Relaxed structures: P6/mmm VB2(10-12) on F-43m CdTe(110)

5 cells of VB2(10-12) on 3 of CdTe(110), with [4-2-2-3] along [001]; the film is strained by +3.7% and −2.4% in the plane and +0.1% along its normal. The learned potential PET-MAD placed the film on the substrate, for up to three pairs of terminations. DFT then relaxed up to 6 Å on each side of the interface, with the rest of the substrate held and the rest of the film rigid, and the same atoms of each slab alone.

The interface (80 B, 30 Cd, 30 Te and 40 V atoms), relaxed in r2SCAN+rVV10:
180
Lattice="0 6.5269 0 -13.8457 0 0 0 0 46.08" pbc="T T F"
Te -9.233 5.041 6.713
Te -4.618 5.041 6.713
Te -0.002 5.041 6.713
Cd -11.542 3.733 7.52
Cd -6.927 3.733 7.52
Cd -2.311 3.733 7.52
Cd -9.231 6.459 9.133
Cd -4.616 6.459 9.133
Cd -0.001 6.459 9.133
Te -11.541 1.579 9.262
Te -6.926 1.579 9.262
Te -2.31 1.579 9.262
Cd -11.538 3.264 11.524
Cd -6.923 3.264 11.524
Cd -2.308 3.264 11.524
Te -9.23 4.895 11.524
Te -4.615 4.895 11.524
Te 0 4.895 11.524
Cd -9.23 0 13.832
Cd -4.615 0 13.832
Cd 0 0 13.832
Te -11.538 1.632 13.832
Te -6.923 1.632 13.832
Te -2.308 1.632 13.832
Cd -11.538 3.264 16.139
Cd -6.923 3.264 16.139
Cd -2.308 3.264 16.139
Te -9.23 4.895 16.139
Te -4.615 4.895 16.139
Te 0 4.895 16.139
Cd -9.23 0 18.447
Cd -4.615 0 18.447
Cd 0 0 18.447
Te -11.538 1.632 18.447
Te -6.923 1.632 18.447
Te -2.308 1.632 18.447
Cd -11.538 3.264 20.754
Cd -6.923 3.264 20.754
Cd -2.308 3.264 20.754
Te -9.23 4.895 20.754
Te -4.615 4.895 20.754
Te 0 4.895 20.754
Cd -9.23 0 23.062
Cd -4.615 0 23.062
Cd 0 0 23.062
Te -11.538 1.632 23.062
Te -6.923 1.632 23.062
Te -2.308 1.632 23.062
Cd -2.428 3.37 25.223
Cd -11.544 3.515 25.178
Te -9.109 4.889 25.293
Te -0.108 4.927 25.334
Cd -6.803 3.19 25.381
Te -4.653 5.023 25.53
Te -2.455 1.581 27.454
Te -6.451 1.706 27.791
Cd -7.852 5.521 27.839
Cd -0.703 5.113 28.152
Te -11.586 3.858 28.272
Cd -4.245 5.867 28.252
V -4.14 2.051 29.65
V -1.419 0.796 29.753
V -6.975 3.4 29.761
V -9.679 4.7 29.815
V -12.436 5.971 29.786
B -8.736 0.111 30.135
B -11.528 1.38 30.138
B -0.463 2.696 30.133
B -3.221 4.015 30.056
B -5.98 5.304 30.091
B -10.418 0.145 30.304
B -13.222 1.41 30.293
B -4.915 3.996 30.327
B -2.144 2.746 30.363
B -7.654 5.365 30.408
V -9.441 1.991 31.046
V -12.178 3.3 30.97
V -1.146 4.594 31.008
V -3.92 5.896 31.011
V -6.68 0.695 31.051
B -0.071 0.057 31.312
B -2.851 1.357 31.294
B -5.618 2.659 31.299
B -8.374 3.972 31.353
B -11.132 5.305 31.353
B -4.576 1.357 31.729
B -1.807 0.054 31.759
B -7.338 2.67 31.771
B -10.106 3.98 31.781
B -12.88 5.275 31.77
V -3.552 3.314 32.237
V -11.847 0.708 32.279
V -0.773 2.013 32.271
V -6.29 4.62 32.26
V -9.067 5.928 32.289
B -5.268 0.062 32.659
B -8.041 1.365 32.67
B -10.815 2.671 32.666
B -13.581 3.971 32.652
B -2.5 5.274 32.652
B -6.984 0.063 33.105
B -9.763 1.367 33.101
B -12.534 2.668 33.096
B -1.454 3.974 33.092
B -4.22 5.278 33.089
V -3.187 0.716 33.513
V -5.95 2.027 33.532
V -8.721 3.329 33.538
V -11.494 4.634 33.528
V -0.417 5.938 33.532
B -10.455 0.061 33.975
B -13.227 1.364 33.969
B -2.152 2.668 33.956
B -4.915 3.975 33.965
B -7.68 5.281 33.972
B -12.173 0.065 34.391
B -1.098 1.37 34.388
B -3.865 2.675 34.382
B -6.629 3.982 34.392
B -9.401 5.288 34.394
V -8.371 0.717 34.828
V -11.14 2.022 34.828
V -0.063 3.328 34.828
V -2.833 4.633 34.828
V -5.602 5.938 34.828
B -1.79 0.071 35.258
B -4.559 1.377 35.258
B -7.328 2.682 35.258
B -10.097 3.987 35.258
B -12.866 5.293 35.258
B -3.508 0.08 35.682
B -6.277 1.385 35.682
B -9.046 2.691 35.682
B -11.815 3.996 35.682
B -0.739 5.301 35.682
V -13.551 0.718 36.118
V -2.475 2.023 36.118
V -5.244 3.329 36.118
V -8.013 4.634 36.118
V -10.782 5.939 36.118
B -6.977 0.073 36.539
B -9.746 1.378 36.539
B -12.515 2.683 36.539
B -1.438 3.989 36.539
B -4.208 5.294 36.539
B -8.705 0.061 36.975
B -11.474 1.367 36.975
B -0.398 2.672 36.975
B -3.167 3.977 36.975
B -5.936 5.283 36.975
V -4.887 0.744 37.367
V -7.656 2.049 37.367
V -10.425 3.354 37.367
V -13.194 4.66 37.367
V -2.118 5.965 37.367
B -12.152 0.077 37.976
B -1.076 1.382 37.976
B -3.845 2.687 37.976
B -6.614 3.993 37.976
B -9.383 5.298 37.976
B -0.007 0.1 38.439
B -2.776 1.406 38.439
B -5.545 2.711 38.439
B -8.314 4.017 38.439
B -11.083 5.322 38.439
V -10.028 0.818 38.6
V -12.797 2.123 38.6
V -1.72 3.429 38.6
V -4.49 4.734 38.6
V -7.259 6.039 38.6
B -3.535 0.066 39.184
B -6.304 1.371 39.184
B -9.073 2.676 39.184
B -11.842 3.982 39.184
B -0.765 5.287 39.184
B -5.283 0.004 39.396
B -8.052 1.309 39.396
B -10.821 2.615 39.396
B -13.591 3.92 39.396
B -2.514 5.225 39.396

The strained slab of P6/mmm VB2(10-12) alone (80 B and 40 V atoms), relaxed in r2SCAN+rVV10:
120
Lattice="0 6.5269 0 -13.8457 0 0 0 0 23.04" pbc="T T F"
V -1.395 0.77 6.728
V -4.164 2.075 6.728
V -6.933 3.381 6.728
V -9.702 4.686 6.728
V -12.471 5.992 6.728
B -8.72 0.135 7.011
B -11.49 1.44 7.011
B -0.413 2.746 7.011
B -3.182 4.051 7.011
B -5.952 5.357 7.011
B -10.413 0.157 7.137
B -13.182 1.462 7.137
B -2.106 2.767 7.138
B -4.875 4.073 7.137
B -7.644 5.378 7.138
V -6.663 0.718 7.924
V -9.433 2.024 7.924
V -12.202 3.329 7.924
V -1.125 4.635 7.924
V -3.894 5.94 7.924
B -0.053 0.091 8.218
B -2.822 1.396 8.218
B -5.591 2.702 8.219
B -8.36 4.007 8.218
B -11.129 5.313 8.219
B -1.795 0.08 8.702
B -4.564 1.386 8.702
B -7.333 2.691 8.702
B -10.102 3.996 8.702
B -12.871 5.302 8.702
V -11.835 0.722 9.194
V -0.759 2.028 9.193
V -3.528 3.333 9.194
V -6.297 4.638 9.194
V -9.066 5.944 9.194
B -5.265 0.076 9.572
B -8.034 1.381 9.572
B -10.803 2.687 9.572
B -13.572 3.992 9.572
B -2.496 5.297 9.572
B -6.985 0.075 9.997
B -9.755 1.38 9.997
B -12.524 2.686 9.997
B -1.447 3.991 9.997
B -4.216 5.296 9.997
V -3.171 0.742 10.44
V -5.94 2.047 10.44
V -8.71 3.353 10.44
V -11.479 4.658 10.44
V -0.402 5.964 10.44
B -10.443 0.082 10.88
B -13.212 1.387 10.88
B -2.135 2.692 10.88
B -4.904 3.998 10.88
B -7.673 5.303 10.88
B -12.158 0.09 11.305
B -1.081 1.396 11.305
B -3.85 2.701 11.305
B -6.619 4.006 11.305
B -9.389 5.312 11.305
V -8.357 0.741 11.743
V -11.126 2.046 11.743
V -0.05 3.352 11.743
V -2.819 4.657 11.743
V -5.588 5.962 11.743
B -1.776 0.095 12.172
B -4.545 1.401 12.172
B -7.314 2.706 12.172
B -10.083 4.011 12.172
B -12.852 5.317 12.172
B -3.494 0.104 12.596
B -6.263 1.409 12.596
B -9.032 2.715 12.596
B -11.801 4.02 12.596
B -0.725 5.325 12.596
V -13.537 0.742 13.033
V -2.461 2.047 13.033
V -5.23 3.353 13.033
V -7.999 4.658 13.033
V -10.768 5.963 13.033
B -6.963 0.097 13.453
B -9.732 1.402 13.453
B -12.501 2.708 13.453
B -1.425 4.013 13.453
B -4.194 5.318 13.453
B -8.691 0.085 13.889
B -11.46 1.391 13.889
B -0.384 2.696 13.889
B -3.153 4.001 13.889
B -5.922 5.307 13.889
V -4.873 0.767 14.282
V -7.642 2.073 14.282
V -10.411 3.378 14.282
V -13.18 4.684 14.282
V -2.104 5.989 14.282
B -12.138 0.101 14.891
B -1.062 1.406 14.891
B -3.831 2.711 14.891
B -6.6 4.017 14.891
B -9.369 5.322 14.891
B -13.838 0.124 15.353
B -2.762 1.43 15.353
B -5.531 2.735 15.353
B -8.3 4.041 15.353
B -11.069 5.346 15.353
V -10.014 0.842 15.515
V -12.783 2.147 15.515
V -1.707 3.453 15.515
V -4.476 4.758 15.515
V -7.245 6.063 15.515
B -3.521 0.09 16.099
B -6.29 1.395 16.099
B -9.059 2.7 16.099
B -11.828 4.006 16.099
B -0.752 5.311 16.099
B -5.269 0.028 16.31
B -8.038 1.333 16.31
B -10.808 2.639 16.31
B -13.577 3.944 16.31
B -2.5 5.249 16.31

The interface (80 B, 30 Cd, 30 Te and 40 V atoms), relaxed in r2SCAN+rVV10:
180
Lattice="0 6.5269 0 -13.8457 0 0 0 0 46.08" pbc="T T F"
Te -9.233 5.041 6.919
Te -4.618 5.041 6.919
Te -0.002 5.041 6.919
Cd -11.542 3.733 7.725
Cd -6.927 3.733 7.725
Cd -2.311 3.733 7.725
Cd -9.231 6.459 9.339
Cd -4.616 6.459 9.339
Cd -0.001 6.459 9.339
Te -11.541 1.579 9.467
Te -6.926 1.579 9.467
Te -2.31 1.579 9.467
Cd -11.538 3.264 11.73
Cd -6.923 3.264 11.73
Cd -2.308 3.264 11.73
Te -9.23 4.895 11.73
Te -4.615 4.895 11.73
Te 0 4.895 11.73
Cd -9.23 0 14.037
Cd -4.615 0 14.037
Cd 0 0 14.037
Te -11.538 1.632 14.037
Te -6.923 1.632 14.037
Te -2.308 1.632 14.037
Cd -11.538 3.264 16.345
Cd -6.923 3.264 16.345
Cd -2.308 3.264 16.345
Te -9.23 4.895 16.345
Te -4.615 4.895 16.345
Te 0 4.895 16.345
Cd -9.23 0 18.652
Cd -4.615 0 18.652
Cd 0 0 18.652
Te -11.538 1.632 18.652
Te -6.923 1.632 18.652
Te -2.308 1.632 18.652
Cd -11.538 3.264 20.96
Cd -6.923 3.264 20.96
Cd -2.308 3.264 20.96
Te -9.23 4.895 20.96
Te -4.615 4.895 20.96
Te 0 4.895 20.96
Cd -9.23 0 23.268
Cd -4.615 0 23.268
Cd 0 0 23.268
Te -11.538 1.632 23.268
Te -6.923 1.632 23.268
Te -2.308 1.632 23.268
Cd -7.001 3.49 25.368
Cd -2.274 3.497 25.492
Te -13.665 4.828 25.621
Te -9.38 4.906 25.581
Te -4.632 4.995 25.599
Cd -11.531 2.992 25.721
Te -1.712 1.297 27.193
Cd -4.479 0.601 27.524
Te -6.912 1.964 27.693
Te -11.502 0.892 27.86
Cd -8.676 6.319 27.949
Cd -13.548 4.657 28.445
B -1.121 0.99 29.373
B -12.244 2.429 29.362
B -9.408 3.57 29.533
B -6.624 4.871 29.57
B -3.847 6.13 29.588
B -2.85 0.957 29.814
B -0.057 2.325 29.787
B -11.113 3.642 29.751
B -8.342 4.872 29.763
B -5.56 6.155 29.81
V -12.923 0.401 30.328
V -10.153 1.716 30.341
V -7.362 2.982 30.311
V -4.609 4.306 30.406
V -1.867 5.623 30.387
B -6.319 0.976 30.632
B -3.572 2.309 30.598
B -0.808 3.638 30.609
B -11.857 4.939 30.613
B -9.087 6.23 30.585
B -8.034 0.984 31.045
B -5.268 2.281 31.027
B -2.512 3.61 31.007
B -10.793 6.222 31.049
B -13.562 4.913 31.078
V -1.45 1.676 31.534
V -4.238 0.347 31.628
V -12.535 2.962 31.597
V -9.764 4.274 31.592
V -7.009 5.566 31.621
B -11.498 1.004 31.959
B -8.729 2.297 31.966
B -5.97 3.59 31.983
B -3.193 4.9 32.005
B -0.427 6.225 31.972
B -13.223 1.006 32.412
B -10.457 2.314 32.414
B -7.692 3.608 32.422
B -4.925 4.91 32.443
B -2.145 6.23 32.42
V -9.417 0.358 32.88
V -6.653 1.647 32.871
V -3.874 2.953 32.873
V -1.103 4.268 32.883
V -12.177 5.579 32.869
B -2.839 1.007 33.292
B -0.075 2.315 33.281
B -11.152 3.616 33.292
B -8.382 4.918 33.303
B -5.613 6.221 33.311
B -4.561 1 33.732
B -1.792 2.312 33.712
B -12.87 3.614 33.722
B -10.101 4.918 33.723
B -7.334 6.221 33.73
V -0.754 0.355 34.145
V -11.837 1.654 34.139
V -9.067 2.961 34.15
V -6.3 4.259 34.158
V -3.527 5.57 34.155
B -8.031 1.004 34.594
B -5.262 2.309 34.594
B -2.493 3.615 34.594
B -13.569 4.92 34.594
B -10.8 6.226 34.594
B -9.742 0.988 35.022
B -6.973 2.293 35.022
B -4.204 3.599 35.022
B -1.434 4.904 35.022
B -12.511 6.209 35.022
V -5.934 0.342 35.458
V -3.165 1.647 35.458
V -0.396 2.953 35.458
V -11.473 4.258 35.458
V -8.704 5.563 35.458
B -13.201 0.981 35.891
B -10.432 2.286 35.891
B -7.663 3.592 35.891
B -4.894 4.897 35.891
B -2.125 6.202 35.891
B -1.075 0.978 36.315
B -12.151 2.283 36.315
B -9.382 3.588 36.315
B -6.613 4.894 36.315
B -3.844 6.199 36.315
V -11.123 0.331 36.702
V -8.354 1.636 36.702
V -5.585 2.942 36.702
V -2.816 4.247 36.702
V -0.046 5.552 36.702
B -4.539 0.975 37.205
B -1.77 2.28 37.205
B -12.846 3.585 37.205
B -10.077 4.891 37.205
B -7.308 6.196 37.205
B -6.271 0.975 37.664
B -3.502 2.28 37.664
B -0.733 3.585 37.664
B -11.809 4.891 37.664
B -9.04 6.196 37.664
V -2.435 0.299 37.966
V -13.511 1.605 37.966
V -10.742 2.91 37.966
V -7.973 4.216 37.966
V -5.204 5.521 37.966
B -9.746 1.02 38.725
B -6.977 2.326 38.725
B -4.208 3.631 38.725
B -1.439 4.936 38.725
B -12.515 6.242 38.725
B -11.444 1.006 38.887
B -8.674 2.312 38.887
B -5.905 3.617 38.887
B -3.136 4.923 38.887
B -0.367 6.228 38.887
V -7.695 0.336 39.168
V -4.926 1.641 39.168
V -2.157 2.946 39.168
V -13.234 4.252 39.168
V -10.464 5.557 39.168

The strained slab of P6/mmm VB2(10-12) alone (80 B and 40 V atoms), relaxed in r2SCAN+rVV10:
120
Lattice="0 6.5269 0 -13.8457 0 0 0 0 23.04" pbc="T T F"
B -1.048 0.898 6.731
B -12.124 2.204 6.731
B -9.355 3.509 6.731
B -6.586 4.814 6.731
B -3.817 6.12 6.731
B -2.769 0.917 6.948
B 0 2.223 6.948
B -11.076 3.528 6.948
B -8.307 4.834 6.948
B -5.538 6.139 6.948
V -12.896 0.369 7.513
V -10.126 1.674 7.513
V -7.357 2.979 7.513
V -4.588 4.285 7.513
V -1.819 5.59 7.513
B -6.296 0.968 7.706
B -3.527 2.273 7.706
B -0.758 3.579 7.706
B -11.834 4.884 7.706
B -9.065 6.189 7.706
B -8.003 0.953 8.142
B -5.233 2.258 8.142
B -2.464 3.564 8.142
B -13.541 4.869 8.142
B -10.772 6.174 8.142
V -4.203 0.327 8.745
V -1.434 1.632 8.745
V -12.511 2.938 8.745
V -9.742 4.243 8.745
V -6.972 5.548 8.745
B -11.464 0.946 9.125
B -8.695 2.252 9.125
B -5.926 3.557 9.125
B -3.157 4.863 9.125
B -0.388 6.168 9.125
B -13.194 0.963 9.567
B -10.425 2.269 9.567
B -7.655 3.574 9.567
B -4.886 4.88 9.567
B -2.117 6.185 9.567
V -9.378 0.309 10.017
V -6.609 1.615 10.017
V -3.84 2.92 10.017
V -1.071 4.226 10.017
V -12.147 5.531 10.017
B -2.81 0.966 10.441
B -0.041 2.271 10.441
B -11.117 3.576 10.441
B -8.348 4.882 10.441
B -5.579 6.187 10.441
B -4.53 0.966 10.864
B -1.761 2.272 10.864
B -12.838 3.577 10.864
B -10.069 4.882 10.864
B -7.3 6.188 10.864
V -0.726 0.31 11.291
V -11.803 1.616 11.291
V -9.033 2.921 11.291
V -6.264 4.226 11.291
V -3.495 5.532 11.291
B -7.998 0.968 11.734
B -5.229 2.273 11.734
B -2.46 3.578 11.734
B -13.536 4.884 11.734
B -10.767 6.189 11.734
B -9.709 0.951 12.162
B -6.94 2.256 12.162
B -4.171 3.562 12.162
B -1.402 4.867 12.162
B -12.478 6.173 12.162
V -5.902 0.305 12.599
V -3.133 1.611 12.599
V -0.363 2.916 12.599
V -11.44 4.221 12.599
V -8.671 5.527 12.599
B -13.168 0.944 13.031
B -10.399 2.25 13.031
B -7.63 3.555 13.031
B -4.861 4.861 13.031
B -2.092 6.166 13.031
B -1.042 0.941 13.455
B -12.118 2.247 13.455
B -9.349 3.552 13.455
B -6.58 4.857 13.455
B -3.811 6.163 13.455
V -11.09 0.294 13.843
V -8.321 1.6 13.843
V -5.552 2.905 13.843
V -2.783 4.21 13.843
V -0.014 5.516 13.843
B -4.506 0.938 14.345
B -1.737 2.243 14.345
B -12.814 3.549 14.345
B -10.045 4.854 14.345
B -7.275 6.16 14.345
B -6.238 0.938 14.804
B -3.469 2.244 14.804
B -0.7 3.549 14.804
B -11.776 4.854 14.804
B -9.007 6.16 14.804
V -2.402 0.263 15.106
V -13.479 1.568 15.106
V -10.71 2.874 15.106
V -7.941 4.179 15.106
V -5.171 5.484 15.106
B -9.713 0.984 15.865
B -6.944 2.289 15.865
B -4.175 3.594 15.865
B -1.406 4.9 15.865
B -12.482 6.205 15.865
B -11.411 0.97 16.027
B -8.642 2.275 16.027
B -5.873 3.581 16.027
B -3.103 4.886 16.027
B -0.334 6.191 16.027
V -7.662 0.299 16.308
V -4.893 1.605 16.308
V -2.124 2.91 16.308
V -13.201 4.215 16.308
V -10.432 5.521 16.308
